Relaxed surfaces of GeAs2Se4 (R-3m)

Miller indices refer to the conventional cell with roughly a = 3.9 Å, c = 40.2 Å. A slab's termination, or an adsorbate's site, needn't be the most stable one. Unless it was free, the lattice is the bulk crystal's, which may come from another functional.

A (0001) slab (2 As, 1 Ge and 4 Se atoms), relaxed in r2SCAN+rVV10:
7
Lattice="3.7642 0 0 -1.8821 3.2599 0 0 0 23.457" pbc="T T F"
Se 0 0 6.848
As 0 2.173 8.279
Se 1.882 1.087 10.068
Ge 0 0 11.728
Se 0 2.173 13.389
As 1.882 1.087 15.178
Se 0 0 16.609

A (0001) slab (4 As, 2 Ge and 8 Se atoms), relaxed in r2SCAN+rVV10 with the first 8 atoms held:
14
Lattice="3.7642 0 0 -1.8821 3.2599 0 0 0 35.7489" pbc="T T F"
Ge 0 0 11.728
Se 0 2.173 13.372
As 1.882 1.087 15.1
Se 0 0 16.507
Se 0 2.173 19.242
As 1.882 1.087 20.649
Se 0 0 22.377
Ge 0 2.173 24.02
Se 0 0 6.849
As 0 2.173 8.277
Se 1.882 1.087 10.073
Se 1.882 1.087 25.676
As 0 0 27.472
Se 0 2.173 28.9
